Relaxed structures: monolayer SnSe on NbSe2

The learned potential PET-MAD placed the sheet on the contact. DFT then relaxed the sheet and the contact's outer planes.

The sheet on a slab of the contact (Nb18Se46Sn10), relaxed in r2SCAN+rVV10:
74
Lattice="4.1631 4.5003 0 -12.4894 9.0005 0 0 0 29.7665" pbc="T T F"
Se -0.463 2 7.055
Se 2.775 3 7.055
Se -2.775 4.5 7.055
Se 0.463 5.5 7.055
Se -8.326 6 7.055
Se -5.088 7 7.055
Se -1.85 8 7.055
Se -10.639 8.501 7.055
Se -7.401 9.501 7.055
Nb 1.388 1.5 8.727
Nb -4.163 3 8.727
Nb -0.925 4 8.727
Nb 2.313 5 8.727
Nb -6.476 5.5 8.727
Nb -3.238 6.5 8.727
Nb -8.789 8 8.727
Nb -5.551 9.001 8.727
Nb -7.864 11.501 8.727
Se -0.463 2 10.385
Se 2.775 3 10.385
Se -2.775 4.5 10.385
Se 0.463 5.5 10.385
Se -8.326 6 10.385
Se -5.088 7 10.385
Se -1.85 8 10.385
Se -10.639 8.501 10.385
Se -7.401 9.501 10.385
Se -2.482 2.547 13.409
Se 0.769 3.545 13.418
Se 3.998 4.554 13.393
Se -4.787 5.058 13.415
Se -1.546 6.037 13.416
Se -7.097 7.547 13.426
Se -3.866 8.547 13.401
Se -9.409 10.046 13.427
Se -6.182 11.043 13.404
Nb 1.162 1.547 15.064
Nb -1.131 4.037 15.068
Nb 2.128 5.069 15.064
Nb -6.693 5.539 15.066
Nb -3.439 6.578 15.062
Nb -0.212 7.566 15.057
Nb -9.007 8.035 15.064
Nb -5.74 9.072 15.071
Nb -8.063 11.587 15.057
Se -2.49 2.549 16.74
Se 0.768 3.538 16.725
Se -4.787 5.056 16.731
Se -1.544 6.044 16.717
Se -7.102 7.539 16.728
Se -3.871 8.544 16.746
Se -9.403 10.047 16.708
Se -6.19 11.053 16.74
Se 3.991 4.554 16.753
Sn -0.477 2.201 19.75
Sn -4.649 6.705 19.737
Sn -8.787 6.744 19.812
Sn -0.457 6.765 19.814
Sn -8.791 11.247 19.772
Se -6.709 4.839 20.046
Se -2.532 4.84 19.993
Se 1.604 4.847 20.029
Se -10.848 9.339 20.024
Se -6.711 9.346 20.002
Se -0.459 2.621 22.46
Se -8.786 7.123 22.524
Se -4.619 7.115 22.458
Se -0.458 7.119 22.537
Se -8.78 11.619 22.5
Sn -2.54 4.5 22.666
Sn 1.621 4.49 22.702
Sn -10.872 9.004 22.7
Sn -6.7 8.996 22.676
Sn -2.55 8.992 22.721
